Relaxed surfaces of CaCd2O3 (P-3m1)

Miller indices refer to the conventional cell with roughly a = 3.4 Å, c = 8.1 Å. A slab's termination, or an adsorbate's site, needn't be the most stable one. Unless it was free, the lattice is the bulk crystal's, which may come from another functional.

A (10-12) slab (5 Ca, 10 Cd and 15 O atoms), relaxed in r2SCAN:
30
Lattice="3.3649 0 0 0 9.9676 0 0 0 24.4911" pbc="T T F"
O 0 6.579 7.507
Ca 1.682 8.268 7.474
O 0 9.943 7.497
Cd 1.682 1.609 7.567
O 0 3.262 7.561
Cd 1.682 4.918 7.559
O 1.682 8.211 9.807
O 1.682 1.561 9.915
Cd 0 3.224 9.896
O 1.682 4.907 9.906
Ca 0 6.557 9.862
Cd 0 9.881 9.873
Ca 1.682 4.856 12.246
O 0 6.52 12.223
Cd 1.682 8.186 12.232
O 0 9.84 12.246
Cd 1.682 1.526 12.259
O 0 3.192 12.268
Ca 0 3.155 14.629
O 1.682 4.805 14.585
Cd 0 6.488 14.595
O 1.682 8.151 14.576
Cd 0 9.798 14.618
O 1.682 1.501 14.684
Cd 1.682 4.794 16.932
O 0 6.45 16.931
Cd 1.682 8.103 16.924
Ca 1.682 1.444 17.017
O 0 3.133 16.984
O 0 9.737 16.994

A (10-13) slab (12 Ca, 24 Cd and 36 O atoms), relaxed in r2SCAN:
72
Lattice="6.7297 0 0 1.6824 11.9084 0 0 0 26.8923" pbc="T T F"
O 6.73 3.263 7.508
Cd 1.593 4.606 7.848
Cd 5.137 4.606 7.849
O 3.366 5.921 8.067
O 6.73 6.258 8.225
Ca 1.668 7.777 8.501
Ca 5.064 7.777 8.499
O 3.364 9.325 8.84
O 6.733 9.352 8.856
Cd 1.684 10.914 9.237
Cd 5.045 10.909 9.232
O 1.697 0.565 9.541
O 5.027 0.574 9.547
Cd 6.728 2.19 9.486
Cd 3.364 2.155 9.877
O 1.73 3.838 10.09
O 5.004 3.842 10.095
Ca 3.366 5.484 10.454
Ca 6.73 5.506 10.452
O 1.696 7.129 10.729
O 5.035 7.13 10.729
Cd 3.369 8.77 11.164
Cd 6.726 8.768 11.16
O 1.684 10.355 11.522
O 5.045 10.372 11.527
Cd 1.659 0.109 11.829
Cd 5.07 0.111 11.834
O 3.363 1.727 12.167
O 6.731 1.719 12.162
Ca 1.666 3.328 12.416
Ca 5.065 3.327 12.416
O 3.365 4.979 12.729
O 6.731 4.986 12.722
Cd 1.687 6.609 13.089
Cd 5.043 6.602 13.096
O 6.729 8.233 13.438
O 3.365 8.24 13.455
Cd 1.678 9.864 13.804
Cd 5.051 9.871 13.796
O 3.364 11.486 14.17
O 6.73 11.493 14.163
Ca 3.347 1.237 14.476
Ca 6.747 1.236 14.476
O 1.681 2.844 14.73
O 5.049 2.836 14.726
Cd 3.342 4.453 15.059
Cd 6.753 4.454 15.063
O 1.681 6.117 15.37
O 5.05 6.1 15.365
Cd 3.369 7.704 15.733
Cd 6.726 7.703 15.728
O 1.669 9.344 16.163
O 5.059 9.342 16.164
Ca 3.364 10.966 16.44
Ca 6.729 10.988 16.438
O 3.408 0.722 16.797
O 6.683 0.726 16.802
Cd 5.048 2.409 17.015
O 3.386 3.989 17.345
Cd 1.684 2.373 17.406
O 6.715 3.999 17.351
Cd 1.681 5.558 17.655
Cd 5.05 5.563 17.66
O 3.362 7.121 18.036
O 6.731 7.147 18.052
Ca 1.697 8.696 18.391
Ca 5.031 8.695 18.393
O 3.365 10.214 18.668
O 6.729 10.551 18.825
Cd 1.772 11.866 19.044
Cd 4.958 11.866 19.043
O 1.683 1.301 19.384

A (10-11) slab (10 Ca, 20 Cd and 30 O atoms), relaxed in r2SCAN:
60
Lattice="6.7297 0 0 1.6824 8.5952 0 0 0 28.7273" pbc="T T F"
O 6.725 3.317 7.622
Cd 1.59 1.999 8.047
Cd 5.132 1.997 8.048
O 3.362 0.707 8.3
O 6.722 0.399 8.507
Ca 6.739 7.499 8.847
Ca 3.362 7.52 8.856
O 1.711 5.994 9.367
O 5.026 6.016 9.357
Cd 6.729 4.404 9.586
Cd 3.364 4.449 9.864
O 1.74 2.813 10.251
O 4.982 2.822 10.252
Cd 3.364 1.209 10.736
Cd 6.73 1.194 10.723
O 3.383 8.185 11.111
O 6.711 8.184 11.099
Ca 1.671 6.604 11.613
Ca 5.059 6.596 11.616
O 3.363 5.035 12.114
O 6.732 5.015 12.081
Cd 1.668 3.425 12.518
Cd 5.061 3.425 12.519
O 3.361 1.817 13.007
O 6.731 1.803 12.969
Cd 1.687 0.228 13.451
Cd 5.042 0.228 13.456
O 1.684 7.232 13.895
O 5.046 7.227 13.903
Ca 3.363 5.635 14.37
Ca 6.731 5.628 14.358
O 1.681 4.031 14.832
O 5.048 4.036 14.825
Cd 3.37 2.439 15.272
Cd 6.725 2.44 15.276
O 5.051 0.85 15.72
O 1.681 0.865 15.758
Cd 1.697 7.838 16.21
Cd 5.033 7.838 16.208
O 3.363 6.248 16.646
O 6.732 6.227 16.613
Ca 1.693 4.658 17.114
Ca 5.036 4.667 17.111
O 3.383 3.079 17.628
O 6.711 3.078 17.617
Cd 1.683 1.474 18.004
Cd 5.049 1.459 17.992
O 5.112 8.441 18.475
O 8.355 8.45 18.476
Cd 6.731 6.814 18.864
Cd 3.366 6.859 19.142
O 5.068 5.247 19.371
O 1.653 5.269 19.36
Ca 6.732 3.743 19.872
Ca 3.356 3.764 19.881
O 1.69 2.269 20.22
O 5.05 1.961 20.427
Cd 3.281 0.671 20.679
Cd 6.822 0.669 20.68
O 3.369 7.945 21.106
